Crystal record: BaYCu2Pb2 (P-3m1)

BaYCu2Pb2 was modelled from BaYCu2Ge2 (P-3m1; itself a constructed crystal) by replacing Ge by Pb.

How was it computed?
VASP relaxed the cell in r2SCAN, with PBE PAW potentials (Cu, Y_sv, Ba_sv_GW, Pb_d), a 520 eV cutoff, Gaussian smearing of 0.1 eV. That geometry also served for the hybrid HSE06 (VASP). A copy was also relaxed with PBEsol (Quantum ESPRESSO) and the machine-learned potential PET-OMat-S.

Computing times, on virtual CPUs of a shared Intel Xeon server
Method | k-points | One run
r2SCAN (VASP) | 10×10×5 | not given
r2SCAN (GPAW) | 10×10×5 | 2.6 min on 8 CPUs
PBEsol (Quantum ESPRESSO) | 10×10×5 | not given
revTPSS (VASP) | 10×10×5 | not given
MS-B86bl (VASP) | 10×10×5 | not given
HSE06 (VASP) | 8×8×4 | not given
HSE03 (VASP) | 8×8×4 | not given
PET-OMat-S | n/a | under 1 s on 1 CPU
One run is the wall time to compute the 6-atom cell from scratch, at fixed geometry with those k-points, plus any analysis of its bands, orbitals and charges, which differs between methods. HSE06 (VASP) takes its exact exchange from every second k-point along each axis. HSE03 (VASP) takes its exact exchange from every second k-point along each axis.

HSE06 tends to make a metal's bands too wide and its moments too large, so a GGA is often nearer to measurement. The density of states is a broadened average over interpolated bands, and can be 20% or more from the value at the Fermi level itself.

Where are the atoms?
The crystal is trigonal, P-3m1 (No. 164), with a = 4.683 Å, c = 8.348 Å. Its sites are Cu 2d (1/3, 2/3, 0.339); Pb 2d (2/3, 1/3, 0.288); Y 1b (0, 0, 1/2); Ba 1a (0, 0, 0).

What is known of its stability?
At 0 K, PET-OMat-S finds no imaginary vibration in a supercell of 48 atoms.

What does the calculation predict?
Formation energy (eV/atom): r2SCAN gives −0.482, PBEsol gives −0.393, PET-OMat-S gives −0.369
Volume per atom (Å³): r2SCAN gives 26.43, PBEsol gives 25.42, PET-OMat-S gives 26.84
Bulk modulus (GPa): PET-OMat-S gives 46
Density of states at E_F (states/eV per atom): r2SCAN gives 0.43, HSE06 gives 0.35, PBEsol gives 0.47

It has no band gap in r2SCAN, and the states at the Fermi level are mainly Pb p and Cu d. It has none in HSE06 or HSE03 either.